Relaxed structures: P4/nmm LaCuOS(001) on Fm-3m SrSe(100)

5 cells of LaCuOS(001) on 4 of SrSe(100), with [2-10] along [011]; the film is strained by −0.3% and −0.3% in the plane and +0.3% along its normal. The learned potential PET-MAD placed the film on the substrate, for up to three pairs of terminations. DFT then relaxed up to 6 Å on each side of the interface, with the rest of the substrate held and the rest of the film rigid, and the same atoms of each slab alone.

The interface (30 Cu, 30 La, 30 O, 30 S, 24 Se and 24 Sr atoms), relaxed in r2SCAN+rVV10:
168
Lattice="8.8405 0 0 0 8.8405 0 0 0 56" pbc="T T F"
Se 0.001 0.004 6.738
Se 4.421 0.004 6.738
Se 0.001 4.425 6.738
Se 4.421 4.425 6.738
Sr 2.212 2.214 6.82
Sr 6.632 2.214 6.82
Sr 2.212 6.634 6.82
Sr 6.632 6.634 6.82
Sr 0.005 0.005 9.857
Sr 4.425 0.005 9.857
Se 2.211 2.214 9.883
Se 6.631 2.214 9.883
Sr 0.005 4.425 9.857
Sr 4.425 4.425 9.857
Se 2.211 6.634 9.883
Se 6.631 6.634 9.883
Se 0 0 12.993
Se 4.42 0 12.993
Sr 2.21 2.21 12.993
Sr 6.63 2.21 12.993
Se 0 4.42 12.993
Se 4.42 4.42 12.993
Sr 2.21 6.63 12.993
Sr 6.63 6.63 12.993
Sr 0 0 16.119
Sr 4.42 0 16.119
Se 2.21 2.21 16.119
Se 6.63 2.21 16.119
Sr 0 4.42 16.119
Sr 4.42 4.42 16.119
Se 2.21 6.63 16.119
Se 6.63 6.63 16.119
Se -0.001 0.022 19.213
Sr 2.193 6.632 19.196
Sr 6.645 6.619 19.187
Se 4.421 0.009 19.254
Sr 2.207 2.24 19.25
Sr 6.639 2.208 19.257
Se 4.431 4.42 19.268
Se 8.835 4.41 19.268
Se 6.672 6.578 22.183
Se 2.174 6.714 22.215
Se 2.205 2.302 22.345
Sr 8.82 8.837 22.332
Sr 4.485 4.457 22.409
Sr 4.342 8.751 22.378
Se 6.652 2.117 22.475
Sr 0.058 4.493 22.555
Cu 2.646 3.402 24.446
Cu 5.791 1.096 24.521
Cu 6.732 6.015 24.524
Cu 1.546 7.267 24.519
Cu 8.201 2.104 24.636
S 0.549 0.295 25.359
S 7.618 4.148 25.441
S 2.317 5.404 25.492
S 5.744 7.803 25.455
S 4.159 2.215 25.648
La 4.934 4.833 27.209
La 8.491 6.628 27.235
La 3.213 8.43 27.216
La 1.405 3.096 27.294
La 6.704 1.317 27.366
O 2.301 1.315 28.531
O 3.179 3.976 28.539
O 0.525 4.87 28.542
O 6.713 5.744 28.479
O 4.067 6.629 28.475
O 1.427 7.517 28.469
O 4.941 0.434 28.579
O 8.492 2.21 28.558
O 5.829 3.111 28.569
O 7.612 8.38 28.559
La 0.55 0.422 29.812
La 4.053 2.217 29.828
La 7.597 4.001 29.817
La 2.308 5.764 29.777
La 5.826 7.48 29.798
S 6.718 1.324 31.426
S 1.414 3.093 31.426
S 4.95 4.861 31.426
S 8.487 6.629 31.426
S 3.182 8.397 31.426
Cu 4.95 0.44 32.781
Cu 2.298 1.325 32.78
Cu 8.487 2.209 32.781
Cu 5.834 3.093 32.78
Cu 3.182 3.977 32.781
Cu 0.53 4.861 32.78
Cu 6.719 5.745 32.781
Cu 4.066 6.629 32.78
Cu 1.414 7.513 32.781
Cu 7.602 8.398 32.78
S 0.53 0.44 34.135
S 4.066 2.208 34.135
S 7.602 3.976 34.135
S 2.298 5.744 34.135
S 5.834 7.512 34.135
La 6.717 1.324 35.755
La 1.413 3.092 35.755
La 4.949 4.861 35.755
La 8.485 6.629 35.755
La 3.181 8.397 35.755
O 4.949 0.44 37.026
O 2.298 1.325 37.025
O 8.485 2.208 37.026
O 5.834 3.093 37.025
O 3.18 3.976 37.026
O 0.53 4.861 37.025
O 6.717 5.744 37.026
O 4.066 6.629 37.025
O 1.412 7.512 37.026
O 7.602 8.397 37.025
La 0.53 0.441 38.296
La 4.067 2.209 38.296
La 7.603 3.977 38.296
La 2.298 5.745 38.296
La 5.835 7.513 38.296
S 6.718 1.324 39.916
S 1.414 3.093 39.916
S 4.95 4.861 39.916
S 8.487 6.629 39.916
S 3.182 8.397 39.916
Cu 4.95 0.44 41.27
Cu 2.298 1.325 41.269
Cu 8.487 2.209 41.27
Cu 5.834 3.093 41.269
Cu 3.182 3.977 41.27
Cu 0.53 4.861 41.269
Cu 6.719 5.745 41.27
Cu 4.066 6.629 41.269
Cu 1.414 7.513 41.27
Cu 7.602 8.398 41.269
S 0.53 0.44 42.624
S 4.066 2.208 42.624
S 7.602 3.976 42.624
S 2.298 5.744 42.624
S 5.834 7.512 42.624
La 6.718 1.324 44.219
La 1.414 3.092 44.219
La 4.95 4.86 44.219
La 8.486 6.628 44.219
La 3.182 8.396 44.219
O 4.95 0.44 45.486
O 2.3 1.324 45.503
O 8.486 2.208 45.486
O 5.836 3.092 45.503
O 3.182 3.976 45.486
O 0.532 4.86 45.503
O 6.718 5.744 45.486
O 4.068 6.628 45.503
O 1.414 7.512 45.486
O 7.604 8.396 45.503
La 0.533 0.442 46.747
La 4.069 2.21 46.747
La 7.605 3.978 46.747
La 2.301 5.746 46.747
La 5.837 7.514 46.747
S 6.722 1.315 48.497
S 1.417 3.083 48.497
S 4.954 4.851 48.497
S 8.49 6.619 48.497
S 3.186 8.387 48.497
Cu 2.301 1.314 49.289
Cu 5.837 3.082 49.289
Cu 0.533 4.85 49.289
Cu 4.069 6.619 49.289
Cu 7.605 8.387 49.289

The strained slab of P4/nmm LaCuOS(001) alone (30 Cu, 30 La, 30 O and 30 S atoms), relaxed in r2SCAN+rVV10:
120
Lattice="8.8405 0 0 0 8.8405 0 0 0 38.4" pbc="T T F"
Cu 4.955 0.442 6.909
Cu 8.489 2.209 6.909
Cu 3.185 3.977 6.909
Cu 6.723 5.746 6.909
Cu 1.415 7.513 6.909
S 0.533 0.442 7.685
S 4.071 2.21 7.685
S 7.607 3.978 7.685
S 2.302 5.746 7.685
S 5.838 7.514 7.685
La 6.718 1.333 9.445
La 1.414 3.101 9.445
La 4.95 4.869 9.445
La 8.486 6.637 9.445
La 3.182 8.405 9.445
O 4.951 0.448 10.708
O 2.298 1.332 10.725
O 8.487 2.216 10.708
O 5.835 3.1 10.726
O 3.183 3.984 10.708
O 0.53 4.868 10.726
O 6.719 5.752 10.708
O 4.066 6.636 10.725
O 1.415 7.521 10.708
O 7.603 8.405 10.726
La 0.53 0.449 11.986
La 4.066 2.216 11.986
La 7.602 3.985 11.987
La 2.298 5.753 11.986
La 5.834 7.521 11.986
S 6.718 1.332 13.603
S 1.414 3.1 13.603
S 4.95 4.868 13.603
S 8.486 6.636 13.603
S 3.182 8.404 13.603
Cu 4.95 0.448 14.957
Cu 2.297 1.333 14.956
Cu 8.486 2.216 14.957
Cu 5.833 3.101 14.956
Cu 3.182 3.984 14.957
Cu 0.529 4.869 14.956
Cu 6.718 5.752 14.957
Cu 4.065 6.637 14.956
Cu 1.414 7.52 14.957
Cu 7.602 8.405 14.956
S 0.529 0.447 16.311
S 4.065 2.215 16.311
S 7.601 3.983 16.311
S 2.297 5.751 16.311
S 5.833 7.52 16.311
La 6.716 1.332 17.931
La 1.412 3.1 17.931
La 4.948 4.868 17.931
La 8.485 6.636 17.931
La 3.18 8.404 17.931
O 4.948 0.447 19.202
O 2.297 1.332 19.202
O 8.484 2.215 19.202
O 5.834 3.1 19.202
O 3.18 3.983 19.202
O 0.529 4.869 19.202
O 6.716 5.751 19.202
O 4.066 6.637 19.202
O 1.412 7.519 19.202
O 7.602 8.405 19.202
La 0.53 0.448 20.472
La 4.066 2.216 20.472
La 7.602 3.985 20.472
La 2.298 5.753 20.472
La 5.834 7.521 20.472
S 6.718 1.332 22.092
S 1.414 3.1 22.092
S 4.95 4.868 22.092
S 8.486 6.636 22.092
S 3.182 8.404 22.092
Cu 4.95 0.448 23.446
Cu 2.297 1.333 23.445
Cu 8.486 2.216 23.446
Cu 5.833 3.101 23.445
Cu 3.182 3.984 23.446
Cu 0.529 4.869 23.445
Cu 6.718 5.752 23.446
Cu 4.065 6.637 23.445
Cu 1.414 7.52 23.446
Cu 7.602 8.405 23.445
S 0.529 0.447 24.8
S 4.065 2.215 24.8
S 7.601 3.983 24.8
S 2.297 5.751 24.8
S 5.833 7.52 24.8
La 6.718 1.331 26.396
La 1.413 3.099 26.396
La 4.95 4.867 26.396
La 8.486 6.636 26.396
La 3.182 8.404 26.396
O 4.949 0.447 27.662
O 2.299 1.331 27.679
O 8.486 2.215 27.662
O 5.836 3.099 27.679
O 3.181 3.983 27.662
O 0.531 4.868 27.679
O 6.717 5.752 27.662
O 4.067 6.636 27.679
O 1.413 7.52 27.662
O 7.604 8.404 27.679
La 0.532 0.449 28.923
La 4.068 2.217 28.923
La 7.604 3.985 28.923
La 2.3 5.753 28.923
La 5.836 7.522 28.923
S 6.721 1.322 30.674
S 1.417 3.09 30.674
S 4.953 4.858 30.674
S 8.489 6.626 30.674
S 3.185 8.395 30.674
Cu 2.3 1.322 31.465
Cu 5.836 3.09 31.465
Cu 0.532 4.858 31.465
Cu 4.068 6.626 31.465
Cu 7.604 8.394 31.465
